Relaxed structures from a DFT study of Ni(tmeda)Cl adsorbed on Ni(111)

They can include metastable forms and reference structures, such as a clean host or a free molecule. Learned potentials proposed many of the starting structures, and made any amorphous part.

A slab (C6ClH16N2Ni101, net moment 65 μB), relaxed in rev-vdW-DF2 with the first 50 atoms held:
126
Lattice="12.3637 0 0 -6.1818 10.7072 0 0 0 25" pbc="T T F"
Ni 0 0 6
Ni 2.473 0 6
Ni 4.946 0 6
Ni 7.418 0 6
Ni 9.891 0 6
Ni -1.236 2.141 6
Ni 1.236 2.141 6
Ni 3.709 2.141 6
Ni 6.182 2.141 6
Ni 8.655 2.141 6
Ni -2.473 4.283 6
Ni 0 4.283 6
Ni 2.473 4.283 6
Ni 4.946 4.283 6
Ni 7.418 4.283 6
Ni -3.709 6.424 6
Ni -1.236 6.424 6
Ni 1.236 6.424 6
Ni 3.709 6.424 6
Ni 6.182 6.424 6
Ni -4.946 8.566 6
Ni -2.473 8.566 6
Ni 0 8.566 6
Ni 2.473 8.566 6
Ni 4.946 8.566 6
Ni 0 1.428 8.019
Ni 2.473 1.428 8.019
Ni 4.946 1.428 8.019
Ni 7.418 1.428 8.019
Ni 9.891 1.428 8.019
Ni -1.236 3.569 8.019
Ni 1.236 3.569 8.019
Ni 3.709 3.569 8.019
Ni 6.182 3.569 8.019
Ni 8.655 3.569 8.019
Ni -2.473 5.71 8.019
Ni 0 5.71 8.019
Ni 2.473 5.71 8.019
Ni 4.946 5.71 8.019
Ni 7.418 5.71 8.019
Ni -3.709 7.852 8.019
Ni -1.236 7.852 8.019
Ni 1.236 7.852 8.019
Ni 3.709 7.852 8.019
Ni 6.182 7.852 8.019
Ni -4.946 9.993 8.019
Ni -2.473 9.993 8.019
Ni 0 9.993 8.019
Ni 2.473 9.993 8.019
Ni 4.946 9.993 8.019
Ni 1.237 0.713 10.032
Ni 3.712 0.714 10.033
Ni 8.653 0.712 10.025
Ni 11.127 0.715 10.031
Ni 0.001 2.856 10.029
Ni 2.478 2.856 10.032
Ni 7.412 2.85 10.048
Ni 9.889 2.861 10.039
Ni -1.239 4.994 10.038
Ni 1.235 4.996 10.033
Ni 3.711 4.994 10.034
Ni 6.179 4.995 10.021
Ni 8.659 4.992 10.037
Ni -2.47 7.137 10.031
Ni -0.001 7.136 10.035
Ni 2.471 7.137 10.033
Ni 4.945 7.137 10.032
Ni 7.422 7.135 10.032
Ni -3.708 9.278 10.034
Ni -1.233 9.281 10.034
Ni 1.236 9.282 10.036
Ni 3.709 9.278 10.033
Ni 6.182 9.277 10.033
Ni 6.184 0.727 10.057
Ni 4.96 2.848 10.056
Ni -1.232 2.143 12.026
Ni 1.235 2.143 12.025
Ni 3.69 2.142 12.026
Ni 8.683 2.136 12.036
Ni -0.006 4.289 12.027
Ni 2.463 4.287 12.034
Ni 4.933 4.303 12.018
Ni 7.423 4.314 12.025
Ni -3.707 6.432 12.032
Ni -1.238 6.422 12.032
Ni 1.233 6.426 12.035
Ni 3.702 6.431 12.033
Ni 6.177 6.433 12.019
Ni -2.477 8.566 12.031
Ni -0.003 8.561 12.036
Ni 2.472 8.562 12.035
Ni 4.944 8.568 12.037
Ni 7.415 8.569 12.033
Ni -3.717 10.705 12.034
Ni -1.249 10.694 12.027
Ni 1.246 10.691 12.024
Ni 3.71 10.702 12.024
Ni 6.181 10.705 12.029
Ni 9.885 4.286 12.099
Ni 6.182 2.145 12.154
Ni 8.482 3.498 13.988
H 11.233 1.694 14.334
Cl 6.435 2.264 14.354
H 6.512 6.055 14.517
H -3.631 6.713 14.494
H -0.81 3.38 14.827
H 9.169 0.617 14.93
C -1.228 2.421 15.158
H -2.34 5.776 15.26
C 6.674 5.486 15.445
C -3.377 6.11 15.38
N 9.709 2.577 15.507
H 5.961 4.654 15.475
N 8.057 4.963 15.458
C 9.169 1.239 15.837
H -0.653 2.04 16.026
H 8.137 1.319 16.195
H 6.51 6.156 16.311
H -3.467 6.746 16.283
H 9.796 0.76 16.613
H -1.946 4.216 16.616
C 9.603 3.481 16.681
C 8.266 4.192 16.707
H 7.442 3.468 16.786
H 9.755 2.913 17.618
H 8.212 4.865 17.587

A slab (C6ClH16N2Ni101, net moment 64.8 μB), relaxed in rev-vdW-DF2 with the first 50 atoms held:
126
Lattice="12.3637 0 0 -6.1818 10.7072 0 0 0 25" pbc="T T F"
Ni 0 0 6
Ni 2.473 0 6
Ni 4.946 0 6
Ni 7.418 0 6
Ni 9.891 0 6
Ni -1.236 2.141 6
Ni 1.236 2.141 6
Ni 3.709 2.141 6
Ni 6.182 2.141 6
Ni 8.655 2.141 6
Ni -2.473 4.283 6
Ni 0 4.283 6
Ni 2.473 4.283 6
Ni 4.946 4.283 6
Ni 7.418 4.283 6
Ni -3.709 6.424 6
Ni -1.236 6.424 6
Ni 1.236 6.424 6
Ni 3.709 6.424 6
Ni 6.182 6.424 6
Ni -4.946 8.566 6
Ni -2.473 8.566 6
Ni 0 8.566 6
Ni 2.473 8.566 6
Ni 4.946 8.566 6
Ni 0 1.428 8.019
Ni 2.473 1.428 8.019
Ni 4.946 1.428 8.019
Ni 7.418 1.428 8.019
Ni 9.891 1.428 8.019
Ni -1.236 3.569 8.019
Ni 1.236 3.569 8.019
Ni 3.709 3.569 8.019
Ni 6.182 3.569 8.019
Ni 8.655 3.569 8.019
Ni -2.473 5.71 8.019
Ni 0 5.71 8.019
Ni 2.473 5.71 8.019
Ni 4.946 5.71 8.019
Ni 7.418 5.71 8.019
Ni -3.709 7.852 8.019
Ni -1.236 7.852 8.019
Ni 1.236 7.852 8.019
Ni 3.709 7.852 8.019
Ni 6.182 7.852 8.019
Ni -4.946 9.993 8.019
Ni -2.473 9.993 8.019
Ni 0 9.993 8.019
Ni 2.473 9.993 8.019
Ni 4.946 9.993 8.019
Ni 1.234 0.713 10.03
Ni 3.709 0.714 10.028
Ni 6.186 0.715 10.026
Ni 8.664 0.71 10.05
Ni 11.116 0.708 10.049
Ni 0 2.854 10.032
Ni 2.474 2.854 10.03
Ni 4.948 2.853 10.034
Ni 7.419 2.851 10.031
Ni 9.893 2.855 10.023
Ni -1.234 4.996 10.031
Ni 1.238 4.996 10.032
Ni 3.71 4.997 10.03
Ni 6.181 4.994 10.032
Ni 8.653 4.995 10.03
Ni -2.47 7.138 10.033
Ni 0.001 7.137 10.03
Ni 2.471 7.148 10.046
Ni 4.947 7.147 10.046
Ni 7.419 7.137 10.031
Ni -3.709 9.281 10.031
Ni -1.235 9.282 10.027
Ni 1.246 9.274 10.041
Ni 3.709 9.282 10.046
Ni 6.175 9.273 10.047
Ni 0.028 0.022 12.02
Ni 2.474 0.003 12.031
Ni 4.935 0.006 12.024
Ni 7.378 0.017 12.036
Ni 1.235 2.148 12.035
Ni 3.7 2.146 12.026
Ni -1.24 2.161 12.021
Ni 8.65 2.163 12.045
Ni -2.473 4.288 12.018
Ni -0.004 4.285 12.036
Ni 2.465 4.279 12.034
Ni 4.94 4.28 12.033
Ni 7.413 4.282 12.032
Ni -3.707 6.425 12.029
Ni -1.244 6.423 12.036
Ni 1.22 6.412 12.029
Ni 3.705 6.388 12.019
Ni 6.193 6.413 12.026
Ni -4.928 8.563 12.028
Ni -2.475 8.568 12.031
Ni -0.019 8.56 12.012
Ni 9.884 0.034 12.113
Ni 6.162 2.156 12.061
Ni 4.975 8.55 12.087
Ni 2.444 8.551 12.085
Ni 7.413 1.43 13.934
Cl 3.737 9.25 13.904
H 8.84 4.306 14.426
H -0.392 9.331 14.419
H 4.491 0.56 14.62
H 10.24 2.429 14.661
H 7.21 4.342 15.145
H 1.21 9.2 15.193
C 8.246 4.014 15.306
C 0.195 9.599 15.311
N 6.427 0.364 15.441
C 5.039 0.878 15.519
H 5.026 1.975 15.542
N 8.291 2.546 15.464
H 9.779 1.026 15.646
C 9.706 2.118 15.57
H 8.662 4.513 16.203
H -0.283 9.152 16.204
H 4.533 0.477 16.419
H 10.181 2.585 16.456
H 8.098 0.087 16.672
C 7.186 0.702 16.669
C 7.539 2.174 16.688
H 6.626 2.786 16.715
H 6.602 0.434 17.571
H 8.128 2.42 17.593
